Relaxed structures: R-3m Sb2Te3(0001) on P-62m CaP(10-10)

8 cells of Sb2Te3(0001) on 3 of CaP(10-10), with [10-10] along [1-210]; the film is strained by +2.8% and −0.1% in the plane and −1.6% along its normal. The learned potential PET-MAD placed the film on the substrate, for up to three pairs of terminations. DFT then relaxed up to 6 Å on each side of the interface, with the rest of the substrate held and the rest of the film rigid, and the same atoms of each slab alone.

The strained slab of R-3m Sb2Te3(0001) alone (48 Sb and 72 Te atoms), relaxed in r2SCAN+rVV10:
120
Lattice="0 7.626 0 -17.1125 0 0 0 0 40.96" pbc="T T F"
Te -15.72 1.138 6.655
Te -11.441 1.139 6.656
Te -7.163 1.141 6.656
Te -2.882 1.137 6.656
Te -13.58 4.953 6.658
Te -9.305 4.953 6.653
Te -5.025 4.955 6.656
Te -0.746 4.952 6.654
Sb -13.582 2.432 8.322
Sb -9.303 2.434 8.32
Sb -5.024 2.435 8.32
Sb -0.745 2.433 8.321
Sb -15.721 6.245 8.321
Sb -11.441 6.246 8.323
Sb -7.166 6.247 8.319
Sb -2.886 6.244 8.322
Te -15.722 3.739 10.275
Te -11.443 3.736 10.273
Te -7.165 3.739 10.272
Te -2.886 3.737 10.273
Te -13.581 7.55 10.273
Te -0.749 7.548 10.271
Te -9.303 7.553 10.272
Te -5.026 7.551 10.272
Sb -15.722 1.242 12.215
Sb -11.444 1.242 12.215
Sb -7.166 1.242 12.215
Sb -2.888 1.242 12.215
Sb -13.583 5.055 12.215
Sb -9.305 5.055 12.215
Sb -5.027 5.055 12.215
Sb -0.749 5.055 12.215
Te -13.583 2.522 13.89
Te -9.305 2.522 13.89
Te -5.026 2.522 13.89
Te -0.748 2.522 13.89
Te -15.722 6.335 13.89
Te -11.444 6.335 13.89
Te -7.165 6.335 13.89
Te -2.887 6.335 13.89
Te -15.722 3.735 16.859
Te -11.444 3.735 16.859
Te -7.166 3.735 16.859
Te -2.888 3.735 16.859
Te -13.583 7.548 16.859
Te -9.305 7.548 16.859
Te -5.027 7.548 16.859
Te -0.748 7.548 16.859
Sb -15.722 1.203 18.534
Sb -11.444 1.203 18.534
Sb -7.166 1.203 18.534
Sb -2.888 1.203 18.534
Sb -13.583 5.016 18.534
Sb -9.305 5.016 18.534
Sb -5.027 5.016 18.534
Sb -0.749 5.016 18.534
Te -13.583 2.493 20.48
Te -9.305 2.493 20.48
Te -5.027 2.493 20.48
Te -0.748 2.493 20.48
Te -15.722 6.306 20.48
Te -11.444 6.306 20.48
Te -7.166 6.306 20.48
Te -2.887 6.306 20.48
Sb -15.722 3.784 22.427
Sb -11.444 3.784 22.427
Sb -7.166 3.784 22.427
Sb -2.888 3.784 22.427
Sb -13.583 7.597 22.427
Sb -9.305 7.597 22.427
Sb -5.027 7.597 22.427
Sb -0.749 7.597 22.427
Te -15.722 1.251 24.102
Te -11.444 1.251 24.102
Te -7.165 1.251 24.102
Te -2.887 1.251 24.102
Te -13.583 5.064 24.102
Te -9.305 5.064 24.102
Te -5.026 5.064 24.102
Te -0.748 5.064 24.102
Te -13.583 2.464 27.071
Te -9.305 2.464 27.071
Te -5.027 2.464 27.071
Te -0.748 2.464 27.071
Te -15.722 6.277 27.071
Te -11.444 6.277 27.071
Te -7.166 6.277 27.071
Te -2.888 6.277 27.071
Sb -15.722 3.745 28.746
Sb -11.444 3.745 28.746
Sb -7.166 3.745 28.746
Sb -2.888 3.745 28.746
Sb -13.583 7.558 28.746
Sb -9.305 7.558 28.746
Sb -5.027 7.558 28.746
Sb -0.749 7.558 28.746
Te -15.72 1.242 30.687
Te -11.442 1.242 30.687
Te -7.164 1.242 30.687
Te -2.886 1.242 30.687
Te -13.581 5.055 30.687
Te -9.303 5.055 30.687
Te -5.025 5.055 30.687
Te -0.747 5.055 30.687
Sb -13.579 2.547 32.641
Sb -9.3 2.547 32.641
Sb -5.022 2.547 32.641
Sb -0.744 2.547 32.641
Sb -15.718 6.36 32.641
Sb -11.44 6.36 32.641
Sb -7.161 6.36 32.641
Sb -2.883 6.36 32.641
Te -13.577 0.026 34.307
Te -9.299 0.026 34.307
Te -5.021 0.026 34.307
Te -0.743 0.026 34.307
Te -15.716 3.839 34.307
Te -11.438 3.839 34.307
Te -7.16 3.839 34.307
Te -2.882 3.839 34.307
